Relaxed surfaces of MgAl2S4 (I-4)

Miller indices refer to the conventional cell with roughly a = 5.6 Å, c = 9.9 Å. A slab's termination, or an adsorbate's site, needn't be the most stable one. Unless it was free, the lattice is the bulk crystal's, which may come from another functional.

A (103) slab (8 Al, 4 Mg and 16 S atoms), relaxed in r2SCAN with the first 12 atoms held:
28
Lattice="5.5252 0 0 -2.7626 9.7198 0 0 0 25.2809" pbc="T T F"
Al 0 2.653 10.519
S 1.257 4.485 10.95
Al 0 6.335 11.241
S 1.425 8.042 11.62
Mg 2.763 0.298 11.963
S 4.268 2.205 12.348
S -1.425 5.898 12.933
Al 2.763 7.662 13.406
S -1.506 9.494 13.837
Al 0 1.624 14.128
S 1.425 3.331 14.507
Mg 0 5.306 14.849
S 1.486 5.658 7.082
S 0.877 9.299 7.275
Al 0.381 7.249 7.933
Al 2.967 1.119 8.611
S 4.185 2.964 8.68
Mg 2.733 5.019 8.991
S -1.233 6.955 9.455
S 1.294 0.826 10.011
S 1.466 7.254 15.205
S 4.108 1.226 15.804
Al 2.698 2.962 16.406
S 4.002 4.88 16.708
Al 2.945 6.82 16.85
Mg 0.252 0.755 17.596
S 1.663 2.517 18.224
S -1.983 8.253 18.254
